Relaxed surfaces of Pt5TaSi (P4/nmm)

Miller indices refer to the conventional cell with roughly a = 4.0 Å, c = 13.9 Å. A slab's termination, or an adsorbate's site, needn't be the most stable one. Unless it was free, the lattice is the bulk crystal's, which may come from another functional.

A (001) slab (20 Pt, 4 Si and 4 Ta atoms), relaxed in RPBE with the first 18 atoms held:
28
Lattice="5.6654 0 0 0 5.6654 0 0 0 28.9408" pbc="T T F"
Si 1.416 1.416 10.422
Si 4.249 4.249 10.422
Pt 0 0 11.91
Pt 2.833 0 11.91
Pt 0 2.833 11.91
Pt 2.833 2.833 11.91
Pt 1.416 1.416 13.909
Pt 4.249 4.249 13.909
Ta 4.249 1.416 13.951
Ta 1.416 4.249 13.951
Pt 0 0 15.956
Pt 2.833 0 15.956
Pt 0 2.833 15.956
Pt 2.833 2.833 15.956
Ta 1.416 1.416 17.961
Pt 4.249 1.416 18.003
Pt 1.416 4.249 18.003
Ta 4.249 4.249 17.961
Si 4.249 1.416 7.794
Pt 0.036 2.869 8.963
Pt 2.797 2.869 8.963
Pt 0.036 5.629 8.963
Pt 2.797 5.629 8.963
Pt 2.86 0.028 19.929
Pt 5.638 0.028 19.929
Pt 2.86 2.805 19.929
Pt 5.638 2.805 19.929
Si 1.416 4.249 21.197

A (001) slab (20 Pt, 4 Si and 4 Ta atoms), relaxed in RPBE with the first 21 atoms held:
28
Lattice="5.6654 0 0 0 5.6654 0 0 0 28.9408" pbc="T T F"
Si 1.416 4.249 6.494
Pt 2.86 0.028 7.762
Pt 5.638 0.028 7.762
Pt 2.86 2.805 7.762
Pt 5.638 2.805 7.762
Ta 1.416 1.416 9.729
Pt 4.249 1.416 9.687
Pt 1.416 4.249 9.687
Ta 4.249 4.249 9.729
Pt 0 0 11.735
Pt 2.833 0 11.735
Pt 0 2.833 11.735
Pt 2.833 2.833 11.735
Ta 4.249 1.416 13.74
Ta 1.416 4.249 13.74
Pt 1.416 1.416 13.782
Pt 4.249 4.249 13.782
Pt 0 0 15.781
Pt 2.833 0 15.781
Pt 0 2.833 15.781
Pt 2.833 2.833 15.781
Si 1.416 1.416 17.337
Si 4.249 4.249 17.337
Pt 0.036 2.868 18.766
Pt 2.797 2.868 18.766
Pt 0.036 5.63 18.766
Pt 2.797 5.63 18.766
Si 4.249 1.416 19.941

A (001) slab with H added as an adsorbate (1 H, 20 Pt, 4 Si and 4 Ta atoms), relaxed in RPBE with the first 23 atoms held:
29
Lattice="5.6654 0 0 0 5.6654 0 0 0 28.9408" pbc="T T F"
Si 4.249 1.416 6.544
Pt 0.036 2.869 7.713
Pt 2.797 2.869 7.713
Pt 0.036 5.629 7.713
Pt 2.797 5.629 7.713
Si 1.416 1.416 9.172
Si 4.249 4.249 9.172
Pt 0 0 10.66
Pt 2.833 0 10.66
Pt 0 2.833 10.66
Pt 2.833 2.833 10.66
Pt 1.416 1.416 12.659
Ta 4.249 1.416 12.701
Ta 1.416 4.249 12.701
Pt 4.249 4.249 12.659
Pt 0 0 14.706
Pt 2.833 0 14.706
Pt 0 2.833 14.706
Pt 2.833 2.833 14.706
Ta 1.416 1.416 16.711
Ta 4.249 4.249 16.711
Pt 4.249 1.416 16.753
Pt 1.416 4.249 16.753
Pt 2.856 0.023 18.681
Pt 5.642 0.023 18.681
Pt 2.856 2.81 18.681
Pt 5.642 2.81 18.681
Si 1.416 4.249 19.981
H 1.416 4.249 21.48

A (001) slab with H added as an adsorbate (1 H, 20 Pt, 4 Si and 4 Ta atoms), relaxed in RPBE with the first 21 atoms held:
29
Lattice="5.6654 0 0 0 5.6654 0 0 0 28.9408" pbc="T T F"
Si 1.416 4.249 6.494
Pt 2.86 0.028 7.762
Pt 5.638 0.028 7.762
Pt 2.86 2.805 7.762
Pt 5.638 2.805 7.762
Ta 1.416 1.416 9.729
Pt 4.249 1.416 9.687
Pt 1.416 4.249 9.687
Ta 4.249 4.249 9.729
Pt 0 0 11.735
Pt 2.833 0 11.735
Pt 0 2.833 11.735
Pt 2.833 2.833 11.735
Ta 4.249 1.416 13.74
Ta 1.416 4.249 13.74
Pt 1.416 1.416 13.782
Pt 4.249 4.249 13.782
Pt 0 0 15.781
Pt 2.833 0 15.781
Pt 0 2.833 15.781
Pt 2.833 2.833 15.781
Si 1.416 1.417 17.36
Si 4.248 4.25 17.36
Pt 0.037 2.872 18.802
Pt 2.793 2.872 18.801
Pt 0.038 5.628 18.802
Pt 2.793 5.628 18.802
Si 4.248 1.417 20.025
H 4.248 1.418 21.53

A (001) slab with CO added as an adsorbate (1 C, 1 O, 20 Pt, 4 Si and 4 Ta atoms), relaxed in RPBE with the first 23 atoms held:
30
Lattice="5.6654 0 0 0 5.6654 0 0 0 28.9408" pbc="T T F"
Si 4.249 1.416 6.544
Pt 0.036 2.869 7.713
Pt 2.797 2.869 7.713
Pt 0.036 5.629 7.713
Pt 2.797 5.629 7.713
Si 1.416 1.416 9.172
Si 4.249 4.249 9.172
Pt 0 0 10.66
Pt 2.833 0 10.66
Pt 0 2.833 10.66
Pt 2.833 2.833 10.66
Pt 1.416 1.416 12.659
Ta 4.249 1.416 12.701
Ta 1.416 4.249 12.701
Pt 4.249 4.249 12.659
Pt 0 0 14.706
Pt 2.833 0 14.706
Pt 0 2.833 14.706
Pt 2.833 2.833 14.706
Ta 1.416 1.416 16.711
Ta 4.249 4.249 16.711
Pt 4.249 1.416 16.753
Pt 1.416 4.249 16.753
Pt 2.838 2.786 18.663
Pt 5.66 2.786 18.663
Pt 2.85 5.625 18.807
Pt 5.648 5.625 18.807
Si 1.416 4.11 20.112
C 4.249 0.443 20.26
O 4.249 0.713 21.405

A (001) slab with CO added as an adsorbate (1 C, 1 O, 20 Pt, 4 Si and 4 Ta atoms), relaxed in RPBE with the first 21 atoms held:
30
Lattice="5.6654 0 0 0 5.6654 0 0 0 28.9408" pbc="T T F"
Si 1.416 4.249 6.494
Pt 2.86 0.028 7.762
Pt 5.638 0.028 7.762
Pt 2.86 2.805 7.762
Pt 5.638 2.805 7.762
Ta 1.416 1.416 9.729
Pt 4.249 1.416 9.687
Pt 1.416 4.249 9.687
Ta 4.249 4.249 9.729
Pt 0 0 11.735
Pt 2.833 0 11.735
Pt 0 2.833 11.735
Pt 2.833 2.833 11.735
Ta 4.249 1.416 13.74
Ta 1.416 4.249 13.74
Pt 1.416 1.416 13.782
Pt 4.249 4.249 13.782
Pt 0 0 15.781
Pt 2.833 0 15.781
Pt 0 2.833 15.781
Pt 2.833 2.833 15.781
Si 1.416 1.422 17.281
Si 4.249 4.25 17.288
Pt 0.029 5.652 18.713
Pt 2.803 5.652 18.713
Pt 0.037 2.883 18.868
Pt 2.796 2.883 18.868
Si 4.249 1.308 20.005
C 1.416 3.382 20.362
O 1.416 3.607 21.513

A (001) slab with CO added as an adsorbate (1 C, 1 O, 20 Pt, 4 Si and 4 Ta atoms), relaxed in RPBE with the first 23 atoms held:
30
Lattice="5.6654 0 0 0 5.6654 0 0 0 28.9408" pbc="T T F"
Si 4.249 1.416 6.544
Pt 0.036 2.869 7.713
Pt 2.797 2.869 7.713
Pt 0.036 5.629 7.713
Pt 2.797 5.629 7.713
Si 1.416 1.416 9.172
Si 4.249 4.249 9.172
Pt 0 0 10.66
Pt 2.833 0 10.66
Pt 0 2.833 10.66
Pt 2.833 2.833 10.66
Pt 1.416 1.416 12.659
Ta 4.249 1.416 12.701
Ta 1.416 4.249 12.701
Pt 4.249 4.249 12.659
Pt 0 0 14.706
Pt 2.833 0 14.706
Pt 0 2.833 14.706
Pt 2.833 2.833 14.706
Ta 1.416 1.416 16.711
Ta 4.249 4.249 16.711
Pt 4.249 1.416 16.753
Pt 1.416 4.249 16.753
Pt 2.823 0.009 18.674
Pt 5.628 0.038 18.657
Pt 5.656 2.842 18.674
Pt 2.825 2.841 18.871
Si 1.303 4.363 20.097
C 3.489 2.177 20.544
O 3.785 1.88 21.623
